Relaxed structures: Pm-3n Nb3Pt(110) on Pm-3m RuAl(110)

1 cell of Nb3Pt(110) on 3 of RuAl(110), with [001] along [1-11]; the film is strained by +0.0% and +0.0% in the plane and +0.1% along its normal. The learned potential PET-MAD placed the film on the substrate, for up to three pairs of terminations. DFT then relaxed up to 6 Å on each side of the interface, with the rest of the substrate held and the rest of the film rigid, and the same atoms of each slab alone.

The interface (18 Al, 24 Nb, 8 Pt and 18 Ru atoms), relaxed in r2SCAN+rVV10:
68
Lattice="2.9786 4.2124 0 -5.9573 4.2124 0 0 0 40.32" pbc="T T F"
Ru -2.975 2.103 7.307
Ru 0.003 2.103 7.307
Al -4.465 4.21 7.34
Al -1.486 4.21 7.34
Al 1.493 4.21 7.34
Ru -2.975 6.316 7.307
Al -1.487 2.102 9.378
Ru -2.977 4.208 9.412
Ru 0.002 4.208 9.412
Al -4.466 6.315 9.378
Al -1.487 6.315 9.378
Ru -2.977 8.421 9.412
Ru -2.977 2.105 11.482
Ru 0.002 2.105 11.482
Al -4.467 4.211 11.498
Al -1.488 4.211 11.498
Al 1.491 4.211 11.498
Ru -2.977 6.317 11.482
Al -1.48 2.109 13.595
Al 1.465 2.1 13.581
Ru -2.973 4.217 13.597
Ru 0.009 4.208 13.612
Ru 2.969 4.207 13.599
Al -1.468 6.32 13.592
Ru -2.936 2.113 15.71
Al -4.495 4.197 15.673
Al -1.476 4.223 15.694
Al 1.518 4.218 15.733
Ru -3.008 6.315 15.66
Ru 0.004 2.118 15.754
Al -1.573 6.285 17.6
Al -1.356 2.125 17.845
Al 1.523 2.155 17.752
Ru -3.045 4.163 17.847
Ru 0.05 4.307 17.924
Ru -5.89 4.217 18.066
Nb -1.651 4.5 19.902
Nb -3.239 2.466 19.966
Nb 1.41 4.105 20.187
Nb -4.712 5.147 20.316
Pt -0.87 2.421 21.479
Pt -2.495 6.736 21.461
Nb -3.228 4.136 22.341
Nb -0.124 5.074 22.31
Nb -0.19 0.361 23.241
Nb 1.274 2.481 23.223
Nb -1.706 3.019 24.15
Nb -1.668 6.156 24.136
Pt -3.923 4.594 25.062
Pt 0.545 4.594 25.071
Nb -0.197 1.958 25.981
Nb -3.176 7.227 25.983
Nb -3.179 2.496 26.896
Nb -1.694 4.602 26.895
Nb 1.287 4.066 27.807
Nb -4.666 5.119 27.81
Pt -0.958 2.495 28.699
Pt -2.424 6.689 28.707
Nb -3.132 4.021 29.64
Nb -0.254 5.147 29.642
Nb -0.183 0.388 30.463
Nb 1.28 2.513 30.474
Nb -1.654 3.009 31.503
Nb -1.716 6.187 31.497
Pt -3.886 4.667 32.22
Pt 0.62 4.693 32.222
Nb 0.061 2.121 33.089
Nb -3.146 7.482 33.083

The strained slab of Pm-3n Nb3Pt(110) alone (24 Nb and 8 Pt atoms), relaxed in r2SCAN+rVV10:
32
Lattice="2.9786 4.2124 0 -5.9573 4.2124 0 0 0 26.88" pbc="T T F"
Nb -3.173 2.473 6.846
Nb -1.683 4.578 6.845
Nb 1.31 4.039 7.522
Nb -4.679 5.114 7.525
Pt -0.861 2.417 8.256
Pt -2.506 6.738 8.257
Nb -3.195 4.069 9.283
Nb -0.168 5.088 9.281
Nb -0.193 0.365 10.209
Nb 1.292 2.474 10.212
Nb -1.676 2.994 11.072
Nb -1.687 6.163 11.071
Pt -3.915 4.581 12.02
Pt 0.553 4.581 12.03
Nb -0.189 1.945 12.94
Nb -3.168 7.214 12.941
Nb -3.171 2.483 13.854
Nb -1.686 4.589 13.854
Nb 1.295 4.053 14.765
Nb -4.658 5.106 14.768
Pt -0.95 2.482 15.657
Pt -2.417 6.676 15.666
Nb -3.125 4.008 16.599
Nb -0.247 5.134 16.6
Nb -0.175 0.374 17.421
Nb 1.288 2.499 17.432
Nb -1.646 2.995 18.461
Nb -1.708 6.174 18.456
Pt -3.878 4.654 19.179
Pt 0.627 4.679 19.181
Nb 0.068 2.108 20.047
Nb -3.138 7.469 20.041

The interface (18 Al, 24 Nb, 8 Pt and 18 Ru atoms), relaxed in r2SCAN+rVV10:
68
Lattice="2.9786 4.2124 0 -5.9573 4.2124 0 0 0 40.32" pbc="T T F"
Ru -2.975 2.103 7.372
Ru 0.003 2.103 7.372
Al -4.465 4.21 7.406
Al -1.486 4.21 7.406
Al 1.493 4.21 7.406
Ru -2.975 6.316 7.372
Al -1.487 2.102 9.444
Al -4.466 6.315 9.444
Al -1.487 6.315 9.444
Ru -2.977 4.208 9.478
Ru 0.002 4.208 9.478
Ru -2.977 8.421 9.478
Ru -2.977 2.105 11.547
Ru 0.002 2.105 11.547
Ru -2.977 6.317 11.547
Al -4.467 4.211 11.563
Al -1.488 4.211 11.563
Al 1.491 4.211 11.563
Al 1.467 2.103 13.635
Al -1.463 6.316 13.635
Al -1.487 2.103 13.654
Ru -2.975 4.215 13.675
Ru 0.001 4.209 13.7
Ru -2.979 8.415 13.675
Ru -2.976 6.314 15.692
Ru -0.005 2.11 15.772
Al -4.465 4.208 15.784
Al -1.511 4.198 15.822
Al 1.515 4.217 15.82
Ru 0.009 6.306 15.772
Al -4.372 6.329 17.652
Al -1.579 6.3 17.653
Al -1.488 2.099 17.816
Ru 0.003 4.204 18.024
Ru -5.923 4.2 18.083
Ru -3.006 4.215 18.088
Pt 0.556 2.076 19.809
Pt -0.544 6.327 19.809
Nb -1.528 3.79 20.271
Nb 1.539 4.611 20.268
Nb -4.463 4.2 21.249
Nb -2.973 6.305 21.173
Nb -0.056 2.642 22.318
Nb 0.07 5.754 22.316
Pt -2.253 4.239 23.114
Pt 2.265 4.156 23.116
Nb -4.444 5.764 24.02
Nb -1.499 6.842 24.018
Nb -1.482 2.096 24.961
Nb 0.003 4.202 24.96
Nb -2.969 4.718 25.875
Nb -2.974 7.878 25.872
Pt 0.752 2.088 26.778
Pt -0.737 6.3 26.788
Nb -1.479 3.664 27.698
Nb 1.499 4.721 27.699
Nb -4.46 4.197 28.606
Nb -2.974 6.304 28.603
Nb 0.013 2.606 29.558
Nb -0.005 5.777 29.551
Pt -2.268 4.224 30.319
Pt 2.281 4.162 30.323
Nb -4.447 5.765 31.48
Nb -1.488 6.833 31.477
Nb -1.485 2.089 32.123
Nb 0.003 4.197 32.13
Nb -2.83 4.632 32.992
Nb -3.109 7.974 32.986

The strained slab of Pm-3n Nb3Pt(110) alone (24 Nb and 8 Pt atoms), relaxed in r2SCAN+rVV10:
32
Lattice="2.9786 4.2124 0 -5.9573 4.2124 0 0 0 26.88" pbc="T T F"
Pt 0.637 2.155 6.841
Pt -0.611 6.197 6.842
Nb -1.581 3.724 7.35
Nb 1.611 4.626 7.351
Nb -4.453 4.177 8.383
Nb -2.964 6.283 8.383
Nb -0.082 2.665 9.268
Nb 0.113 5.687 9.267
Pt -2.234 4.187 10.17
Pt 2.264 4.166 10.173
Nb -4.464 5.763 11.059
Nb -1.462 6.801 11.057
Nb -1.474 2.075 11.998
Nb 0.012 4.18 11.997
Nb -2.961 4.697 12.912
Nb -2.965 7.857 12.909
Pt 0.761 2.066 13.815
Pt -0.729 6.278 13.825
Nb -1.47 3.642 14.735
Nb 1.508 4.699 14.736
Nb -4.451 4.175 15.643
Nb -2.965 6.282 15.64
Nb 0.022 2.584 16.595
Nb 0.004 5.756 16.589
Pt 2.289 4.141 17.36
Pt -2.259 4.203 17.357
Nb -4.438 5.743 18.517
Nb -1.479 6.812 18.514
Nb -1.476 2.067 19.16
Nb 0.011 4.176 19.167
Nb -2.821 4.611 20.029
Nb -3.1 7.952 20.023

The interface (18 Al, 24 Nb, 8 Pt and 18 Ru atoms), relaxed in r2SCAN+rVV10:
68
Lattice="2.9786 4.2124 0 -5.9573 4.2124 0 0 0 40.32" pbc="T T F"
Ru -2.975 2.103 7.366
Ru 0.003 2.103 7.366
Al -4.465 4.21 7.4
Al -1.486 4.21 7.4
Al 1.493 4.21 7.4
Ru -2.975 6.316 7.366
Al -1.487 2.102 9.438
Al -4.466 6.315 9.438
Al -1.487 6.315 9.438
Ru -2.977 4.208 9.472
Ru 0.002 4.208 9.472
Ru -2.977 8.421 9.472
Ru -2.977 2.105 11.541
Ru 0.002 2.105 11.541
Ru -2.977 6.317 11.541
Al -4.467 4.211 11.557
Al -1.488 4.211 11.557
Al 1.491 4.211 11.557
Ru -2.966 4.223 13.64
Ru -0.009 4.198 13.64
Al -1.521 2.095 13.66
Al -4.466 6.317 13.676
Al -1.454 6.326 13.66
Ru -2.977 8.423 13.663
Al -4.365 4.238 15.708
Al -1.488 4.211 15.704
Al 1.389 4.183 15.708
Ru -0.079 2.071 15.768
Ru -2.897 6.351 15.768
Ru -2.977 2.105 15.882
Al -4.466 6.317 17.582
Ru -5.955 4.211 17.725
Al -1.559 2.025 18.025
Ru -0.105 4.132 17.982
Ru -2.87 4.29 17.982
Al -1.416 6.397 18.025
Nb 1.569 3.718 19.76
Nb -4.543 4.706 19.76
Pt -0.731 2.182 20.58
Pt -2.245 6.241 20.581
Nb -2.945 3.627 21.397
Nb -0.029 4.795 21.396
Nb 1.49 2.107 22.39
Nb -5.955 4.212 22.366
Nb -1.494 2.65 23.242
Nb -1.478 5.769 23.24
Pt -3.708 4.2 24.165
Pt 0.733 4.222 24.17
Nb 0.005 1.574 25.077
Nb -2.974 6.843 25.078
Nb -2.977 2.113 25.991
Nb -1.492 4.218 25.991
Nb 1.489 3.682 26.902
Nb -4.464 4.735 26.906
Pt -0.742 2.104 27.809
Pt -2.232 6.316 27.818
Nb 0.01 4.729 28.749
Nb -2.986 3.685 28.752
Nb 0.002 0.005 29.609
Nb 1.492 2.111 29.607
Nb -1.461 2.609 30.536
Nb -1.516 5.799 30.533
Pt 0.823 4.159 31.51
Pt -3.799 4.259 31.502
Nb 0.032 1.57 32.305
Nb -2.999 6.857 32.297
Nb -2.974 2.109 33.006
Nb -1.489 4.22 33.011

The strained slab of Pm-3n Nb3Pt(110) alone (24 Nb and 8 Pt atoms), relaxed in r2SCAN+rVV10:
32
Lattice="2.9786 4.2124 0 -5.9573 4.2124 0 0 0 26.88" pbc="T T F"
Nb 1.538 3.651 6.825
Nb -4.515 4.769 6.827
Pt -0.693 2.065 7.665
Pt -2.287 6.351 7.666
Nb -2.941 3.666 8.407
Nb -0.027 4.765 8.406
Nb 1.496 2.121 9.415
Nb -5.943 4.222 9.416
Nb -1.525 2.664 10.299
Nb -1.44 5.767 10.298
Pt -3.723 4.225 11.182
Pt 0.758 4.21 11.187
Nb 0.005 1.574 12.113
Nb -2.974 6.844 12.114
Nb -2.977 2.113 13.027
Nb -1.492 4.219 13.026
Nb 1.489 3.683 13.938
Nb -4.464 4.735 13.941
Pt -0.742 2.105 14.844
Pt -2.232 6.316 14.854
Nb -2.986 3.685 15.787
Nb 0.01 4.73 15.784
Nb 0.002 0.005 16.645
Nb 1.491 2.111 16.643
Nb -1.461 2.609 17.572
Nb -1.516 5.799 17.568
Pt 0.823 4.159 18.545
Pt -3.799 4.259 18.537
Nb 0.032 1.57 19.341
Nb -2.999 6.857 19.333
Nb -2.974 2.11 20.042
Nb -1.489 4.22 20.047
